Relaxed structures: Fd-3m LaNi2(111) on F-43m AlSb(100)

5 cells of LaNi2(111) on 6 of AlSb(100), with [1-21] along [01-1]; the film is strained by +1.7% and −2.2% in the plane and +0.4% along its normal. The learned potential PET-MAD placed the film on the substrate, for up to three pairs of terminations. DFT then relaxed up to 6 Å on each side of the interface, with the rest of the substrate held and the rest of the film rigid, and the same atoms of each slab alone.

The interface (48 Al, 30 La, 60 Ni and 48 Sb atoms), relaxed in r2SCAN+rVV10:
186
Lattice="0 8.7189 0 -13.0783 -4.3594 0 0 0 50.4" pbc="T T F"
Sb -11.163 0.012 7.405
Sb -6.259 0.012 7.411
Sb -2.444 0.012 7.405
Sb -10.618 4.371 7.411
Sb -6.804 4.372 7.405
Sb -1.899 4.371 7.411
Al -13.071 -4.32 8.144
Al -8.712 0.039 8.144
Al -4.352 4.399 8.144
Al -10.882 -2.166 8.991
Al -6.535 -2.17 8.992
Al -10.895 2.189 8.992
Al -6.523 2.194 8.991
Al -2.176 2.189 8.992
Al -2.163 6.553 8.991
Sb -13.068 -2.216 10.583
Sb -8.709 -2.142 10.589
Sb -8.709 2.143 10.583
Sb -13.069 2.217 10.589
Sb -4.35 2.217 10.589
Sb -4.349 6.503 10.583
Al -8.719 0 12.121
Al -4.359 0 12.121
Al 0 0 12.121
Al -8.719 4.359 12.121
Al -4.359 4.359 12.121
Al 0 4.359 12.121
Sb -10.899 0 13.662
Sb -6.539 0 13.662
Sb -2.18 0 13.662
Sb -10.899 4.359 13.662
Sb -6.539 4.359 13.662
Sb -2.18 4.359 13.662
Al -10.899 -2.18 15.204
Al -6.539 -2.18 15.204
Al -10.899 2.18 15.204
Al -6.539 2.18 15.204
Al -2.18 2.18 15.204
Al -2.18 6.539 15.204
Sb -8.719 -2.18 16.745
Sb -8.719 2.18 16.745
Sb -4.359 2.18 16.745
Sb 0 2.18 16.745
Sb -4.359 6.539 16.745
Sb 0 6.539 16.745
Al -8.719 0 18.286
Al -4.359 0 18.286
Al 0 0 18.286
Al -8.719 4.359 18.286
Al -4.359 4.359 18.286
Al 0 4.359 18.286
Sb -10.899 0 19.828
Sb -6.539 0 19.828
Sb -2.18 0 19.828
Sb -10.899 4.359 19.828
Sb -6.539 4.359 19.828
Sb -2.18 4.359 19.828
Al -10.899 -2.18 21.369
Al -6.539 -2.18 21.369
Al -10.899 2.18 21.369
Al -6.539 2.18 21.369
Al -2.18 2.18 21.369
Al -2.18 6.539 21.369
Sb -8.719 -2.18 22.91
Sb -8.719 2.18 22.91
Sb -4.359 2.18 22.91
Sb 0 2.18 22.91
Sb -4.359 6.539 22.91
Sb 0 6.539 22.91
Al -8.719 0 24.452
Al -4.359 0 24.452
Al 0 0 24.452
Al -8.719 4.359 24.452
Al -4.359 4.359 24.452
Al 0 4.359 24.452
Sb -10.884 0.032 26.005
Sb -6.538 0.015 25.999
Sb -2.18 -0.001 25.988
Sb -10.892 4.376 26.014
Sb -6.519 4.417 25.979
Sb -2.202 4.362 25.959
Al -6.697 2.236 27.486
Al -2.108 2.192 27.501
Al -2.301 6.526 27.507
Al -10.842 -2.151 27.551
Al -10.918 2.207 27.587
Al -6.256 6.564 27.555
Sb -4.423 2.142 28.886
Sb -8.506 -2.298 28.981
Sb -0.144 6.513 28.988
Sb -13.019 -2.249 29.086
Sb -8.802 2.161 29.223
Sb -4.147 6.566 29.45
La -6.509 0.07 30.408
La -6.355 4.31 30.508
La -2.421 3.832 30.736
La -10.274 -0.321 30.96
Al -3.11 0.235 31.101
Ni -1.953 6.847 31.218
La -12.679 4.268 31.35
Ni -7.81 -2.07 31.417
Ni -12.794 -1.386 31.414
Al -12.961 1.047 31.415
Ni -4.649 2.011 31.4
Ni -9.786 2.793 31.436
Al -9.601 5.125 31.382
Ni -4.745 3.913 33.01
Ni -6.019 6.096 32.992
Ni -3.466 6.062 32.985
Ni -11.307 -2.5 33.135
Ni -7.507 -0.416 33.139
Ni -11.352 1.836 33.088
Ni -6.318 1.778 33.061
Ni -2.05 -0.328 33.164
Ni -8.775 1.636 33.19
Ni -3.195 1.794 33.151
Ni -0.796 1.831 33.279
Ni -0.885 6.209 33.336
Ni -8.875 -2.507 33.401
Ni -12.607 -0.265 33.378
Ni -10.183 4.029 33.389
La -4.797 -0.372 33.962
La -7.429 3.985 34.109
La -2.195 4.049 34.463
La -10.054 -0.341 34.64
La -12.634 3.922 34.75
Ni -7.376 1.072 35.245
Ni -4.805 5.424 35.164
Ni -2.189 1.097 35.301
Ni -10.039 -3.227 35.391
Ni -12.639 1.162 35.375
La -7.27 -1.822 35.749
La -4.845 2.505 35.687
La -12.684 -1.776 35.794
La -9.885 2.609 35.806
La -2.36 6.983 35.775
Ni -11.34 0.399 37.347
Ni -6.108 0.399 37.347
Ni -0.877 0.399 37.347
Ni -8.724 4.759 37.347
Ni -3.493 4.759 37.347
Ni -10.028 -1.785 37.351
Ni -8.714 0.389 37.354
Ni -3.483 0.389 37.354
Ni -12.644 2.574 37.351
Ni -7.412 2.574 37.351
Ni -2.181 2.574 37.351
Ni -11.33 4.748 37.354
Ni -6.098 4.748 37.354
Ni -0.867 4.748 37.354
Ni -4.797 6.934 37.351
La -12.639 -1.797 38.916
La -7.408 -1.797 38.916
La -10.023 2.562 38.916
La -4.792 2.562 38.916
La -2.176 6.922 38.916
Ni -10.022 -0.317 39.422
Ni -4.791 -0.317 39.422
Ni -12.638 4.043 39.422
Ni -7.407 4.043 39.422
Ni -2.175 4.043 39.422
La -10.019 -3.205 39.943
La -12.635 1.155 39.943
La -7.404 1.155 39.943
La -2.172 1.155 39.943
La -4.788 5.514 39.943
Ni -12.633 -3.211 41.532
Ni -11.301 -1.016 41.525
Ni -8.737 -1.014 41.523
Ni -6.069 -1.016 41.525
Ni -3.506 -1.014 41.523
Ni -10.017 1.149 41.532
Ni -4.786 1.149 41.532
Ni -11.353 3.345 41.523
Ni -8.685 3.343 41.525
Ni -6.121 3.345 41.523
Ni -3.454 3.343 41.525
Ni -0.89 3.345 41.523
Ni -7.401 5.508 41.532
Ni -2.17 5.508 41.532
Ni -0.838 7.703 41.525
La -10.022 -3.246 43.056
La -12.638 1.114 43.056
La -7.407 1.114 43.056
La -2.175 1.114 43.056
La -4.791 5.473 43.056

The strained slab of Fd-3m LaNi2(111) alone (30 La and 60 Ni atoms), relaxed in r2SCAN+rVV10:
90
Lattice="0 8.7189 0 -13.0783 -4.3594 0 0 0 25.6" pbc="T T F"
La -4.84 5.901 6.632
La -2.903 0.851 6.748
La -7.019 0.71 6.778
La -10.591 -0.639 7.074
La -12.373 3.84 7.209
La -1.667 4.259 7.187
Ni -2.254 7.04 7.159
Ni -12.953 -2.021 7.269
Ni -7.442 -1.777 7.349
Ni -4.746 2.651 7.275
Ni -9.87 2.134 7.465
La -7.665 4.125 8.032
Ni -9.074 -2.431 9.008
Ni -4.682 4.168 9.025
Ni -3.415 6.232 9.047
Ni -0.841 6.229 8.952
Ni -11.532 -2.59 9.112
Ni -12.69 -0.322 9.095
Ni -2.089 -0.278 9.089
Ni -6.038 1.738 9.114
Ni -11.486 1.792 9.071
Ni -10.335 4.044 9.074
Ni -5.925 6.254 9.082
Ni -8.48 1.693 9.198
Ni -1.018 1.877 9.215
Ni -3.437 2.022 9.205
Ni -7.319 -0.428 9.276
La -4.447 -0.411 10.573
La -10.021 -0.283 10.554
La -2.216 4.479 10.776
La -0.066 8.066 10.81
Ni -10.161 -3.18 11.128
Ni -7.363 0.997 11.229
Ni -12.555 1.083 11.189
Ni -2.273 1.284 11.224
Ni -4.771 5.542 11.16
La -7.388 -2.177 11.444
La -5.26 2.822 11.426
La -9.664 2.89 11.447
La -12.716 -1.817 11.594
Ni -10.017 -1.752 13.205
Ni -11.328 0.433 13.202
Ni -8.703 0.422 13.208
Ni -6.097 0.433 13.202
Ni -3.471 0.422 13.208
Ni -0.866 0.433 13.202
Ni -12.632 2.608 13.205
Ni -7.401 2.608 13.205
Ni -2.17 2.608 13.205
Ni -11.318 4.781 13.208
Ni -8.713 4.792 13.202
Ni -6.087 4.781 13.208
Ni -3.481 4.792 13.202
Ni -0.856 4.782 13.208
Ni -4.785 6.967 13.205
La -12.628 -1.764 14.77
La -7.396 -1.764 14.77
La -10.012 2.596 14.77
La -4.781 2.596 14.77
La -2.165 6.955 14.77
Ni -10.011 -0.283 15.276
Ni -4.78 -0.283 15.276
Ni -12.627 4.076 15.276
Ni -7.395 4.076 15.276
Ni -2.164 4.076 15.276
La -10.008 -3.171 15.797
La -12.624 1.188 15.797
La -7.393 1.188 15.797
La -2.161 1.188 15.797
La -4.777 5.547 15.797
Ni -12.621 -3.178 17.386
Ni -11.289 -0.983 17.379
Ni -8.726 -0.981 17.377
Ni -6.058 -0.983 17.379
Ni -3.494 -0.981 17.377
Ni -10.006 1.182 17.386
Ni -4.774 1.182 17.386
Ni -11.341 3.379 17.377
Ni -8.674 3.376 17.379
Ni -6.11 3.379 17.377
Ni -3.442 3.376 17.379
Ni -0.879 3.379 17.377
Ni -7.39 5.541 17.386
Ni -2.159 5.541 17.386
Ni -0.827 7.736 17.379
La -10.011 -3.212 18.91
La -12.627 1.147 18.91
La -7.396 1.147 18.91
La -2.164 1.147 18.91
La -4.78 5.507 18.91

The interface (48 Al, 30 La, 60 Ni and 48 Sb atoms), relaxed in r2SCAN+rVV10:
186
Lattice="0 8.7189 0 -13.0783 -4.3594 0 0 0 50.4" pbc="T T F"
Sb -10.994 0.003 6.539
Sb -2.275 0.003 6.539
Sb -6.635 4.363 6.539
Al -10.882 1.557 8.547
Al -2.163 1.557 8.547
Al -6.522 5.917 8.547
Al -10.886 -1.546 8.553
Al -6.527 2.814 8.553
Al -2.167 7.173 8.553
Sb -13.065 -2.179 9.949
Sb -8.702 -2.163 9.942
Sb -13.061 2.196 9.942
Sb -8.706 2.181 9.949
Sb -4.342 2.196 9.942
Sb -4.346 6.54 9.949
Al -13.058 -4.353 11.505
Al -8.699 0.006 11.505
Al -4.381 0.01 11.494
Al -8.741 4.369 11.494
Al -4.339 4.366 11.505
Al -0.022 4.369 11.494
Sb -10.899 0 13.033
Sb -6.539 0 13.033
Sb -2.18 0 13.033
Sb -10.899 4.359 13.033
Sb -6.539 4.359 13.033
Sb -2.18 4.359 13.033
Al -10.899 -2.18 14.575
Al -6.539 -2.18 14.575
Al -10.899 2.18 14.575
Al -6.539 2.18 14.575
Al -2.18 2.18 14.575
Al -2.18 6.539 14.575
Sb -8.719 -2.18 16.116
Sb -8.719 2.18 16.116
Sb -4.359 2.18 16.116
Sb 0 2.18 16.116
Sb -4.359 6.539 16.116
Sb 0 6.539 16.116
Al -8.719 0 17.657
Al -4.359 0 17.657
Al 0 0 17.657
Al -8.719 4.359 17.657
Al -4.359 4.359 17.657
Al 0 4.359 17.657
Sb -10.899 0 19.199
Sb -6.539 0 19.199
Sb -2.18 0 19.199
Sb -10.899 4.359 19.199
Sb -6.539 4.359 19.199
Sb -2.18 4.359 19.199
Al -10.899 -2.18 20.74
Al -6.539 -2.18 20.74
Al -10.899 2.18 20.74
Al -6.539 2.18 20.74
Al -2.18 2.18 20.74
Al -2.18 6.539 20.74
Sb -8.719 -2.18 22.281
Sb -8.719 2.18 22.281
Sb -4.359 2.18 22.281
Sb 0 2.18 22.281
Sb -4.359 6.539 22.281
Sb 0 6.539 22.281
Al -8.719 0 23.823
Al -4.359 0 23.823
Al 0 0 23.823
Al -8.719 4.359 23.823
Al -4.359 4.359 23.823
Al 0 4.359 23.823
Sb -10.899 0 25.364
Sb -6.539 0 25.364
Sb -2.18 0 25.364
Sb -10.899 4.359 25.364
Sb -6.539 4.359 25.364
Sb -2.18 4.359 25.364
Al -10.902 -2.206 26.849
Al -6.582 -2.159 26.87
Al -10.869 2.212 26.928
Al -6.516 2.16 26.911
Al -2.127 2.182 26.94
Al -2.24 6.522 26.906
Sb -8.76 -2.012 28.386
Sb -0.044 6.687 28.413
Sb -12.975 -1.958 28.469
Sb -4.329 1.973 28.467
Sb -8.661 2.387 28.486
Sb -4.459 6.354 28.482
Al -9.583 0.189 29.754
Al -0.541 0.191 29.865
Al -5.119 -0.168 29.968
Al -12.261 0.339 30.012
Al -8.015 4.681 29.964
Al -4.765 4.082 30.055
La -2.363 6.62 31.171
La -11.45 -2.496 31.657
La -7.512 2.204 31.77
Ni -10.609 0.502 31.87
Sb -10.994 3.044 31.944
Sb -0.893 3.827 31.887
La -3.232 1.537 32.012
Sb -8.505 -1.039 32.088
Ni -0.434 -0.115 32.141
Ni -5.944 -0.011 32.118
Ni -3.432 4.346 32.114
Ni -8.783 4.787 32.19
La -5.929 5.83 32.282
Ni -12.3 -0.538 33.874
Ni -2.095 -0.441 33.921
Ni -4.543 -0.493 34.026
Ni -0.663 1.688 33.962
Ni -3.388 6.068 33.981
Ni -9.848 -0.5 34.117
Ni -10.983 1.662 34.066
Ni -5.816 1.703 34.052
Ni -2.127 3.742 34.115
Ni -4.667 3.847 34.107
Ni -9.762 3.885 34.144
Ni -7.163 3.904 34.114
Ni -12.241 3.955 34.079
Ni -8.47 -2.648 34.181
Ni -7.122 -0.496 34.161
La -0.584 6.071 34.461
La -8.553 1.655 35.329
La -11.107 -2.618 35.375
La -3.287 1.724 35.553
La -5.858 6.081 35.618
Ni -0.662 3.145 36.108
Ni -3.25 7.574 36.099
Ni -8.515 -1.158 36.203
Ni -11.107 3.179 36.164
Ni -5.873 3.198 36.172
La -0.614 0.123 36.575
La -3.034 4.781 36.623
La -5.932 0.348 36.678
La -11.304 0.36 36.675
La -8.537 4.618 36.694
Ni -12.423 -1.879 38.224
Ni -9.798 -1.889 38.23
Ni -7.192 -1.879 38.224
Ni -8.496 0.297 38.227
Ni -3.265 0.297 38.227
Ni -12.413 2.47 38.23
Ni -9.808 2.481 38.224
Ni -7.182 2.47 38.23
Ni -4.576 2.481 38.224
Ni -1.951 2.47 38.23
Ni -11.112 4.656 38.227
Ni -5.88 4.656 38.227
Ni -0.649 4.656 38.227
Ni -4.566 6.83 38.23
Ni -1.961 6.84 38.224
La -11.107 0.284 39.793
La -5.876 0.284 39.793
La -0.644 0.284 39.793
La -8.491 4.644 39.793
La -3.26 4.644 39.793
Ni -11.106 -2.594 40.299
Ni -8.49 1.765 40.299
Ni -3.259 1.765 40.299
Ni -5.875 6.124 40.299
Ni -0.643 6.124 40.299
La -8.488 -1.123 40.82
La -11.103 3.236 40.82
La -5.872 3.236 40.82
La -0.641 3.236 40.82
La -3.256 7.596 40.82
Ni -12.384 -3.294 42.402
Ni -11.101 -1.129 42.408
Ni -5.87 -1.129 42.408
Ni -12.436 1.067 42.399
Ni -9.769 1.065 42.402
Ni -7.205 1.067 42.399
Ni -4.537 1.065 42.402
Ni -1.974 1.067 42.399
Ni -8.485 3.23 42.408
Ni -3.254 3.23 42.408
Ni -9.821 5.427 42.399
Ni -7.153 5.425 42.402
Ni -4.59 5.427 42.399
Ni -1.922 5.425 42.402
Ni -0.638 7.59 42.408
La -8.491 -1.164 43.933
La -11.106 3.195 43.933
La -5.875 3.195 43.933
La -0.644 3.196 43.933
La -3.259 7.555 43.933

The interface (48 Al, 30 La, 60 Ni and 48 Sb atoms), relaxed in r2SCAN+rVV10:
186
Lattice="0 8.7189 0 -13.0783 -4.3594 0 0 0 50.4" pbc="T T F"
Sb -10.994 0.003 6.615
Sb -2.275 0.003 6.615
Sb -6.635 4.363 6.615
Al -10.886 -1.546 8.63
Al -10.882 1.557 8.624
Al -2.163 1.557 8.624
Al -6.527 2.814 8.63
Al -6.522 5.917 8.624
Al -2.167 7.173 8.63
Sb -13.065 -2.179 10.025
Sb -8.702 -2.163 10.018
Sb -13.061 2.196 10.018
Sb -8.706 2.181 10.025
Sb -4.342 2.196 10.018
Sb -4.346 6.54 10.025
Al -13.058 -4.353 11.581
Al -8.699 0.006 11.581
Al -4.381 0.01 11.57
Al -8.741 4.369 11.57
Al -4.339 4.366 11.581
Al -0.022 4.369 11.57
Sb -10.899 0 13.11
Sb -6.539 0 13.11
Sb -2.18 0 13.11
Sb -10.899 4.359 13.11
Sb -6.539 4.359 13.11
Sb -2.18 4.359 13.11
Al -10.899 -2.18 14.651
Al -6.539 -2.18 14.651
Al -10.899 2.18 14.651
Al -6.539 2.18 14.651
Al -2.18 2.18 14.651
Al -2.18 6.539 14.651
Sb -8.719 -2.18 16.192
Sb -8.719 2.18 16.192
Sb -4.359 2.18 16.192
Sb 0 2.18 16.192
Sb -4.359 6.539 16.192
Sb 0 6.539 16.192
Al -8.719 0 17.733
Al -4.359 0 17.733
Al 0 0 17.733
Al -8.719 4.359 17.733
Al -4.359 4.359 17.733
Al 0 4.359 17.733
Sb -10.899 0 19.275
Sb -6.539 0 19.275
Sb -2.18 0 19.275
Sb -10.899 4.359 19.275
Sb -6.539 4.359 19.275
Sb -2.18 4.359 19.275
Al -10.899 -2.18 20.816
Al -6.539 -2.18 20.816
Al -10.899 2.18 20.816
Al -6.539 2.18 20.816
Al -2.18 2.18 20.816
Al -2.18 6.539 20.816
Sb -8.719 -2.18 22.357
Sb -8.719 2.18 22.357
Sb -4.359 2.18 22.357
Sb 0 2.18 22.357
Sb -4.359 6.539 22.357
Sb 0 6.539 22.357
Al -8.719 0 23.899
Al -4.359 0 23.899
Al 0 0 23.899
Al -8.719 4.359 23.899
Al -4.359 4.359 23.899
Al 0 4.359 23.899
Sb -10.899 0 25.44
Sb -6.539 0 25.44
Sb -2.18 0 25.44
Sb -10.899 4.359 25.44
Sb -6.539 4.359 25.44
Sb -2.18 4.359 25.44
Al -11.015 -2.165 26.949
Al -10.958 2.168 26.953
Al -6.458 2.21 27.021
Al -2.228 2.178 26.978
Al -6.496 6.521 26.981
Al -2.145 6.533 27.021
Sb -8.767 -2.071 28.437
Sb -0.069 1.802 28.514
Sb -8.791 2.516 28.454
Sb -4.318 2.526 28.597
Sb -4.34 6.111 28.556
Sb -13.04 2.322 28.66
Al -4.982 -0.012 29.207
Al -7.66 0.282 29.193
Al -10.277 4.605 29.48
Al -12.781 -0.172 29.627
La -6.622 -2.007 31.006
La -2.36 7.253 30.963
La -10.908 1.646 31.512
Sb -1.649 4.135 31.596
La -12.409 -2.592 31.764
La -4.064 1.714 31.826
Sb -7.382 0.953 31.901
Sb -9.294 4.927 32.019
Al -4.316 4.91 32.035
Al -6.771 3.629 32.072
Ni -0.393 -0.054 33.561
Ni -5.558 -0.012 33.634
Ni -2.988 0.008 33.62
Ni -4.304 6.675 33.569
Ni -12.181 2.173 33.717
Ni -11.003 4.289 33.747
Ni -9.632 -2.118 33.842
Ni -1.623 2.134 33.768
Ni -0.322 4.297 33.767
Ni -10.92 -0.051 33.887
Ni -8.446 -0.016 33.872
Ni -2.945 4.175 33.866
Ni -6.793 2.166 34.038
Ni -8.018 4.343 34.032
Ni -5.489 4.263 33.981
La -1.683 6.487 34.647
La -6.848 -2.132 34.937
La -9.544 2.199 35.039
La -12.16 -2.163 35.224
La -4.246 2.14 35.331
Ni -4.298 -0.715 35.792
Ni -9.544 -0.712 35.928
Ni -1.637 3.615 35.92
Ni -12.128 3.675 35.867
Ni -6.857 3.66 36.008
La -1.629 0.613 36.346
La -6.958 0.711 36.432
La -12.213 0.834 36.414
La -9.488 5.156 36.423
La -4.185 5.204 36.403
Ni -12.124 -3.607 37.964
Ni -10.81 -1.433 37.967
Ni -8.204 -1.423 37.961
Ni -5.578 -1.433 37.967
Ni -9.508 0.752 37.964
Ni -4.277 0.752 37.964
Ni -10.82 2.937 37.961
Ni -8.194 2.926 37.967
Ni -5.588 2.937 37.961
Ni -2.963 2.926 37.967
Ni -0.357 2.937 37.961
Ni -6.893 5.112 37.964
Ni -1.661 5.112 37.964
Ni -2.973 7.296 37.961
Ni -0.347 7.286 37.967
La -12.119 0.74 39.548
La -6.888 0.74 39.548
La -1.656 0.74 39.548
La -9.503 5.1 39.548
La -4.272 5.1 39.548
Ni -12.12 -2.141 40.001
Ni -6.889 -2.141 40.001
Ni -9.505 2.218 40.001
Ni -4.273 2.218 40.001
Ni -1.658 6.578 40.001
La -9.502 -0.678 40.643
La -4.271 -0.678 40.643
La -12.118 3.682 40.643
La -6.886 3.682 40.643
La -1.655 3.682 40.643
Ni -10.882 -2.816 42.096
Ni -12.118 -0.695 42.101
Ni -6.887 -0.695 42.101
Ni -10.744 1.545 42.094
Ni -8.266 1.544 42.096
Ni -5.513 1.545 42.094
Ni -3.035 1.544 42.096
Ni -0.281 1.545 42.094
Ni -9.503 3.664 42.101
Ni -4.271 3.664 42.101
Ni -8.128 5.905 42.094
Ni -5.651 5.903 42.096
Ni -2.897 5.905 42.094
Ni -0.419 5.903 42.096
Ni -1.656 8.024 42.101
La -9.501 -0.649 43.944
La -4.27 -0.649 43.944
Ni -12.114 0.867 43.857
Ni -6.883 0.867 43.857
Ni -1.652 0.867 43.857
La -12.117 3.71 43.944
La -6.885 3.71 43.944
La -1.654 3.71 43.944
Ni -9.499 5.226 43.857
Ni -4.267 5.226 43.857

The strained slab of Fd-3m LaNi2(111) alone (30 La and 60 Ni atoms), relaxed in r2SCAN+rVV10:
90
Lattice="0 8.7189 0 -13.0783 -4.3594 0 0 0 25.6" pbc="T T F"
La -13.047 -1.785 6.862
La -7.495 -1.769 6.945
La -10.387 2.621 6.876
La -4.885 2.617 6.946
La -2.38 6.915 6.916
Ni -9.601 -2.061 8.503
Ni -10.903 0.093 8.527
Ni -8.305 0.133 8.501
Ni -5.673 0.101 8.537
Ni -3.089 0.128 8.502
Ni -0.444 0.102 8.516
Ni -12.294 2.293 8.499
Ni -6.992 2.29 8.527
Ni -1.839 2.3 8.519
Ni -10.925 4.491 8.485
Ni -8.275 4.455 8.543
Ni -5.7 4.49 8.52
Ni -3.063 4.467 8.529
Ni -0.475 4.491 8.494
Ni -4.419 6.66 8.519
La -12.112 -2.117 9.999
La -9.508 2.224 10.001
La -6.922 -2.149 10.085
La -4.3 2.197 10.097
La -1.67 6.594 10.075
Ni -9.518 -0.668 10.619
Ni -4.286 -0.664 10.628
Ni -12.129 3.698 10.621
Ni -6.903 3.692 10.627
Ni -1.668 3.706 10.625
La -12.104 0.81 11.153
La -6.917 0.807 11.163
La -1.629 0.828 11.152
La -9.525 5.154 11.156
La -4.279 5.17 11.152
Ni -12.151 -3.558 12.713
Ni -10.836 -1.384 12.716
Ni -8.231 -1.374 12.71
Ni -5.605 -1.384 12.716
Ni -9.535 0.801 12.713
Ni -4.304 0.801 12.713
Ni -10.847 2.986 12.71
Ni -8.221 2.975 12.716
Ni -5.615 2.986 12.71
Ni -2.99 2.975 12.716
Ni -0.384 2.986 12.71
Ni -6.919 5.161 12.713
Ni -1.688 5.161 12.713
Ni -2.999 7.345 12.71
Ni -0.374 7.334 12.716
La -12.146 0.789 14.296
La -6.914 0.789 14.296
La -1.683 0.789 14.296
La -9.53 5.149 14.296
La -4.299 5.149 14.296
Ni -12.147 -2.092 14.75
Ni -6.916 -2.092 14.75
Ni -9.531 2.267 14.75
Ni -4.3 2.267 14.75
Ni -1.684 6.627 14.75
La -9.529 -0.629 15.392
La -4.297 -0.629 15.392
La -12.144 3.731 15.392
La -6.913 3.731 15.392
La -1.682 3.731 15.392
Ni -10.909 -2.767 16.845
Ni -12.145 -0.646 16.85
Ni -6.914 -0.646 16.85
Ni -10.771 1.594 16.843
Ni -8.293 1.593 16.845
Ni -5.539 1.594 16.843
Ni -3.062 1.593 16.845
Ni -0.308 1.594 16.843
Ni -9.529 3.713 16.85
Ni -4.298 3.713 16.85
Ni -8.155 5.953 16.843
Ni -5.677 5.952 16.845
Ni -2.924 5.954 16.843
Ni -0.446 5.952 16.845
Ni -1.682 8.073 16.85
Ni -12.141 0.916 18.606
Ni -6.91 0.916 18.606
Ni -1.679 0.916 18.606
Ni -9.526 5.275 18.606
Ni -4.294 5.275 18.606
La -9.528 -0.6 18.693
La -4.296 -0.6 18.693
La -12.143 3.759 18.693
La -6.912 3.759 18.693
La -1.681 3.759 18.693
